Relaxed crystal structures

La3P2S (I4/mmm), relaxed in r2SCAN:
{"group": "I4/mmm", "cell": {"a": 4.25, "c": 18.008}, "sites": [["La", "2a", 0, 0, 0], ["La", "4e", 0, 0, 0.3315], ["S", "2b", 0, 0, 0.5], ["P", "4e", 0, 0, 0.1643]]}

La5P2S3 (I4/mmm), relaxed in r2SCAN:
{"group": "I4/mmm", "cell": {"a": 4.218, "c": 29.759}, "sites": [["La", "2a", 0, 0, 0], ["La", "4e", 0, 0, 0.1991], ["La", "4e", 0, 0, 0.3996], ["S", "2b", 0, 0, 0.5], ["P", "4e", 0, 0, 0.1001], ["S", "4e", 0, 0, 0.2994]]}

La2Th3P5 (I4/mmm), relaxed in r2SCAN:
{"group": "I4/mmm", "cell": {"a": 4.198, "c": 29.66}, "sites": [["Th", "2a", 0, 0, 0], ["Th", "4e", 0, 0, 0.1996], ["La", "4e", 0, 0, 0.3994], ["P", "2b", 0, 0, 0.5], ["P", "4e", 0, 0, 0.0999], ["P", "4e", 0, 0, 0.2985]]}

La4ThP3S2 (I4/mmm), relaxed in r2SCAN:
{"group": "I4/mmm", "cell": {"a": 4.21, "c": 29.728}, "sites": [["Th", "2a", 0, 0, 0], ["La", "4e", 0, 0, 0.1987], ["La", "4e", 0, 0, 0.4002], ["P", "2b", 0, 0, 0.5], ["P", "4e", 0, 0, 0.0993], ["S", "4e", 0, 0, 0.2991]]}

LaPd2P2 (I4/mmm), relaxed in PBEsol:
{"group": "I4/mmm", "cell": {"a": 4.159, "c": 9.872}, "sites": [["La", "2a", 0, 0, 0], ["Pd", "4d", 0, 0.5, 0.25], ["P", "4e", 0, 0, 0.3857]]}

La4ThP3S2 (I4/mmm), relaxed in PBEsol:
{"group": "I4/mmm", "cell": {"a": 4.152, "c": 29.338}, "sites": [["Th", "2a", 0, 0, 0], ["La", "4e", 0, 0, 0.1991], ["La", "4e", 0, 0, 0.4], ["P", "2b", 0, 0, 0.5], ["P", "4e", 0, 0, 0.0993], ["S", "4e", 0, 0, 0.2993]]}
